Relaxed point defects in Sc4Zr2C5 (C2/m)

Each is one defect in a periodic cell, named by the atoms that it adds and removes. Nearby atoms may have rearranged, and its site needn't be the most stable one. Unless it was free, the lattice is the bulk crystal's, which may come from another functional.

One interstitial He atom (C25HeSc20Zr10), relaxed in r2SCAN with the lattice free:
56
Lattice="7.7742 0 -5.4692 1.0243 -5.0901 -10.864 2.0487 0 -21.7281" pbc="T T T"
C 8.855 -3.425 -32.632
Sc 6.986 -3.208 -31.22
C 4.967 -3.481 -29.901
Sc 2.952 -3.208 -28.573
Sc 8.763 -3.209 -28.606
C 6.891 -3.423 -27.191
C 9.794 -1.668 -27.205
Sc 5.019 -3.209 -25.779
Sc 7.931 -1.899 -25.783
C 3.004 -3.479 -24.457
C 8.815 -3.481 -24.483
C 5.909 -1.613 -24.473
C 8.809 0 -24.493
Zr 7.061 0 -23.266
Sc 6.796 -3.208 -23.165
Sc 3.893 -1.882 -23.151
C 4.926 -3.425 -21.751
C 7.831 -1.665 -21.768
Sc 8.864 -3.208 -20.37
Sc 5.961 -1.882 -20.356
Sc 3.055 -3.208 -20.343
Zr 8.6 0 -20.274
Zr 2.785 0 -20.247
C 6.849 -3.477 -19.047
C 3.943 -1.609 -19.036
C 6.848 0 -19.049
Zr 5.096 0 -17.826
Sc 4.825 -3.191 -17.738
Sc 1.927 -1.882 -17.709
Sc 7.738 -1.881 -17.741
C 2.964 -3.422 -16.314
C 8.769 -3.422 -16.341
C 5.866 -1.667 -16.327
Sc 6.907 -3.191 -14.919
Sc 3.994 -1.881 -14.915
Zr 6.635 0 -14.832
C 4.885 -3.477 -13.609
C 1.979 -1.611 -13.593
C 7.791 -1.609 -13.619
C 4.884 0 -13.608
Zr 3.132 0 -12.384
Sc 2.869 -3.208 -12.287
Sc 5.771 -1.882 -12.301
C 3.902 -1.665 -10.887
Sc 2.031 -1.882 -9.479
Sc 7.839 -1.882 -9.506
Zr 4.671 0 -9.392
C 5.824 -1.613 -8.183
C 2.923 0 -8.164
Zr 6.988 0 -6.985
Sc 3.801 -1.899 -6.874
Zr 1.172 0 -6.942
He 4.84 0 -5.468
C 1.94 -1.668 -5.45
Zr 2.695 0 -3.945
C 0.955 0 -2.73
